Relaxed structures from a DFT study of these cases:
- a single Cu adatom on Ir(111)
- a 2-atom Cu cluster on Ir(111)
- a 3-atom Cu cluster on Ir(111)
- a 4-atom Cu cluster on Ir(111)
- a 5-atom Cu cluster on Ir(111)
- a 6-atom Cu cluster on Ir(111)

They can include metastable forms and reference structures, such as a clean host or a free molecule. Learned potentials proposed many of the starting structures, and made any amorphous part.

A slab (Cu6Ir64), relaxed in RPBE with the first 32 atoms held:
70
Lattice="10.9924 0 0 5.4962 9.5197 0 0 0 25.4431" pbc="T T F"
Ir 1.375 0.794 2.027
Ir 4.122 0.794 2.027
Ir 6.871 0.794 2.027
Ir 9.619 0.794 2.027
Ir 2.748 3.173 2.027
Ir 5.496 3.173 2.027
Ir 8.244 3.173 2.027
Ir 10.992 3.173 2.027
Ir 4.122 5.553 2.027
Ir 6.871 5.553 2.027
Ir 9.619 5.553 2.027
Ir 12.367 5.553 2.027
Ir 5.496 7.933 2.027
Ir 8.244 7.933 2.027
Ir 10.992 7.933 2.027
Ir 13.74 7.933 2.027
Ir 2.748 1.586 4.272
Ir 5.496 1.586 4.272
Ir 8.244 1.586 4.272
Ir 10.992 1.586 4.272
Ir 4.122 3.966 4.272
Ir 6.871 3.966 4.272
Ir 9.619 3.966 4.272
Ir 12.367 3.966 4.272
Ir 5.496 6.347 4.272
Ir 8.244 6.347 4.272
Ir 10.992 6.347 4.272
Ir 13.74 6.347 4.272
Ir 6.871 8.727 4.272
Ir 9.619 8.727 4.272
Ir 12.367 8.727 4.272
Ir 15.115 8.727 4.272
Ir 5.495 0.001 6.476
Ir 8.246 0.001 6.476
Ir 1.374 2.38 6.486
Ir 4.122 2.383 6.482
Ir 6.87 2.394 6.498
Ir 9.618 2.383 6.482
Ir 2.751 4.758 6.482
Ir 5.5 4.762 6.491
Ir 8.241 4.762 6.491
Ir 10.99 4.758 6.482
Ir 4.135 7.133 6.498
Ir 6.87 7.136 6.491
Ir 9.606 7.133 6.498
Ir 12.367 7.138 6.476
Ir 5.499 9.518 6.482
Ir 8.242 9.518 6.482
Ir 1.374 0.808 8.71
Ir 4.127 0.791 8.685
Ir 6.87 0.772 8.678
Ir 9.614 0.79 8.684
Ir 5.504 3.116 8.714
Ir 8.236 3.116 8.714
Ir 2.736 3.166 8.71
Ir 11.005 3.166 8.709
Ir 4.077 5.589 8.714
Ir 6.87 5.553 8.658
Ir 9.664 5.589 8.714
Ir 12.367 5.559 8.684
Ir 11.011 7.944 8.678
Ir 13.722 7.944 8.677
Ir 5.443 7.955 8.714
Ir 8.298 7.955 8.714
Cu 4.259 4.046 10.74
Cu 9.481 4.046 10.737
Cu 6.87 8.568 10.739
Cu 6.87 4.064 10.796
Cu 5.581 6.298 10.796
Cu 8.16 6.298 10.796

A slab (Cu6Ir64), relaxed in PBEsol with the first 32 atoms held:
70
Lattice="10.834 0 0 5.417 9.3825 0 0 0 25.0764" pbc="T T F"
Ir 1.355 0.782 1.998
Ir 4.063 0.782 1.998
Ir 6.772 0.782 1.998
Ir 9.48 0.782 1.998
Ir 2.708 3.127 1.998
Ir 5.417 3.127 1.998
Ir 8.125 3.127 1.998
Ir 10.834 3.127 1.998
Ir 4.063 5.473 1.998
Ir 6.772 5.473 1.998
Ir 9.48 5.473 1.998
Ir 12.188 5.473 1.998
Ir 5.417 7.819 1.998
Ir 8.125 7.819 1.998
Ir 10.834 7.819 1.998
Ir 13.542 7.819 1.998
Ir 2.708 1.564 4.21
Ir 5.417 1.564 4.21
Ir 8.125 1.564 4.21
Ir 10.834 1.564 4.21
Ir 4.063 3.909 4.21
Ir 6.772 3.909 4.21
Ir 9.48 3.909 4.21
Ir 12.189 3.909 4.21
Ir 5.417 6.255 4.21
Ir 8.125 6.255 4.21
Ir 10.834 6.255 4.21
Ir 13.542 6.255 4.21
Ir 6.772 8.601 4.21
Ir 9.48 8.601 4.21
Ir 12.188 8.601 4.21
Ir 14.897 8.601 4.21
Ir 0.003 0.001 6.394
Ir 2.706 0 6.394
Ir 5.415 0.001 6.39
Ir 8.128 0.001 6.391
Ir 1.354 2.345 6.397
Ir 4.061 2.348 6.394
Ir 9.482 2.347 6.394
Ir 6.771 2.358 6.407
Ir 2.71 4.689 6.394
Ir 5.418 4.692 6.399
Ir 8.124 4.692 6.399
Ir 10.833 4.689 6.394
Ir 4.073 7.031 6.407
Ir 6.771 7.035 6.399
Ir 9.469 7.031 6.407
Ir 12.188 7.034 6.39
Ir 6.771 5.473 8.526
Ir 1.355 0.794 8.592
Ir 4.066 0.78 8.564
Ir 6.771 0.762 8.557
Ir 9.477 0.78 8.565
Ir 2.698 3.121 8.592
Ir 5.427 3.072 8.588
Ir 8.115 3.072 8.587
Ir 10.845 3.122 8.592
Ir 4.02 5.51 8.588
Ir 9.523 5.51 8.588
Ir 12.189 5.477 8.564
Ir 5.364 7.838 8.587
Ir 8.179 7.838 8.588
Ir 10.852 7.829 8.556
Ir 13.525 7.829 8.557
Cu 4.221 4.001 10.553
Cu 6.771 4.021 10.607
Cu 9.321 4.001 10.552
Cu 5.514 6.199 10.607
Cu 8.029 6.199 10.606
Cu 6.771 8.417 10.552

A slab (Cu6Ir64), relaxed in RPBE with the first 32 atoms held:
70
Lattice="10.9924 0 0 5.4962 9.5197 0 0 0 25.4431" pbc="T T F"
Ir 1.375 0.794 2.027
Ir 4.122 0.794 2.027
Ir 6.871 0.794 2.027
Ir 9.619 0.794 2.027
Ir 2.748 3.173 2.027
Ir 5.496 3.173 2.027
Ir 8.244 3.173 2.027
Ir 10.992 3.173 2.027
Ir 4.122 5.553 2.027
Ir 6.871 5.553 2.027
Ir 9.619 5.553 2.027
Ir 12.367 5.553 2.027
Ir 5.496 7.933 2.027
Ir 8.244 7.933 2.027
Ir 10.992 7.933 2.027
Ir 13.74 7.933 2.027
Ir 2.748 1.586 4.272
Ir 5.496 1.586 4.272
Ir 8.244 1.586 4.272
Ir 10.992 1.586 4.272
Ir 4.122 3.966 4.272
Ir 6.871 3.966 4.272
Ir 9.619 3.966 4.272
Ir 12.367 3.966 4.272
Ir 5.496 6.347 4.272
Ir 8.244 6.347 4.272
Ir 10.992 6.347 4.272
Ir 13.74 6.347 4.272
Ir 6.871 8.727 4.272
Ir 9.619 8.727 4.272
Ir 12.367 8.727 4.272
Ir 15.115 8.727 4.272
Ir 5.496 -0.001 6.476
Ir 8.25 0.011 6.496
Ir 10.99 0.003 6.487
Ir 4.121 2.38 6.476
Ir 6.871 2.381 6.479
Ir 9.619 2.382 6.488
Ir 12.363 2.378 6.482
Ir 2.749 4.761 6.476
Ir 5.508 4.76 6.496
Ir 8.247 4.76 6.488
Ir 10.981 4.753 6.5
Ir 4.124 7.141 6.481
Ir 6.872 7.136 6.487
Ir 9.615 7.138 6.482
Ir 12.367 7.14 6.477
Ir 8.236 9.515 6.491
Ir 8.225 3.162 8.638
Ir 9.608 0.743 8.721
Ir 1.386 0.788 8.711
Ir 4.124 0.794 8.677
Ir 6.851 0.774 8.713
Ir 2.762 3.175 8.68
Ir 5.471 3.166 8.713
Ir 11.036 3.202 8.712
Ir 4.107 5.555 8.683
Ir 6.822 5.569 8.721
Ir 9.665 5.577 8.712
Ir 12.387 5.565 8.679
Ir 5.49 7.93 8.687
Ir 8.245 7.946 8.712
Ir 11.001 7.944 8.68
Ir 13.734 7.92 8.683
Cu 8.29 1.692 10.789
Cu 10.869 1.68 10.763
Cu 6.983 3.953 10.789
Cu 9.614 3.964 10.776
Cu 8.263 6.193 10.764
Cu 8.368 3.245 12.689

A slab (Cu6Ir64), relaxed in PBEsol with the first 32 atoms held:
70
Lattice="10.834 0 0 5.417 9.3825 0 0 0 25.0764" pbc="T T F"
Ir 1.355 0.782 1.998
Ir 4.063 0.782 1.998
Ir 6.772 0.782 1.998
Ir 9.48 0.782 1.998
Ir 2.708 3.127 1.998
Ir 5.417 3.127 1.998
Ir 8.125 3.127 1.998
Ir 10.834 3.127 1.998
Ir 4.063 5.473 1.998
Ir 6.772 5.473 1.998
Ir 9.48 5.473 1.998
Ir 12.188 5.473 1.998
Ir 5.417 7.819 1.998
Ir 8.125 7.819 1.998
Ir 10.834 7.819 1.998
Ir 13.542 7.819 1.998
Ir 2.708 1.564 4.21
Ir 5.417 1.564 4.21
Ir 8.125 1.564 4.21
Ir 10.834 1.564 4.21
Ir 4.063 3.909 4.21
Ir 6.772 3.909 4.21
Ir 9.48 3.909 4.21
Ir 12.189 3.909 4.21
Ir 5.417 6.255 4.21
Ir 8.125 6.255 4.21
Ir 10.834 6.255 4.21
Ir 13.542 6.255 4.21
Ir 6.772 8.601 4.21
Ir 9.48 8.601 4.21
Ir 12.188 8.601 4.21
Ir 14.897 8.601 4.21
Ir 8.129 0.009 6.407
Ir 10.833 0.002 6.398
Ir 1.353 2.342 6.393
Ir 4.061 2.345 6.388
Ir 6.769 2.345 6.389
Ir 9.483 2.346 6.395
Ir 2.71 4.692 6.39
Ir 5.427 4.69 6.407
Ir 8.128 4.694 6.395
Ir 10.825 4.686 6.408
Ir 4.065 7.038 6.395
Ir 6.772 7.035 6.398
Ir 9.476 7.037 6.394
Ir 12.189 7.037 6.39
Ir 8.118 9.378 6.403
Ir 10.832 9.381 6.388
Ir 8.109 3.118 8.506
Ir 9.469 0.733 8.593
Ir 1.364 0.777 8.594
Ir 4.064 0.782 8.556
Ir 6.754 0.765 8.594
Ir 2.722 3.129 8.56
Ir 5.394 3.12 8.594
Ir 10.877 3.157 8.583
Ir 4.049 5.473 8.562
Ir 6.724 5.488 8.593
Ir 9.527 5.495 8.583
Ir 12.207 5.484 8.558
Ir 5.412 7.816 8.567
Ir 8.126 7.829 8.594
Ir 10.842 7.83 8.56
Ir 13.536 7.807 8.562
Cu 8.174 1.68 10.598
Cu 10.688 1.671 10.578
Cu 6.895 3.893 10.598
Cu 9.473 3.905 10.582
Cu 8.145 6.074 10.578
Cu 8.261 3.207 12.421
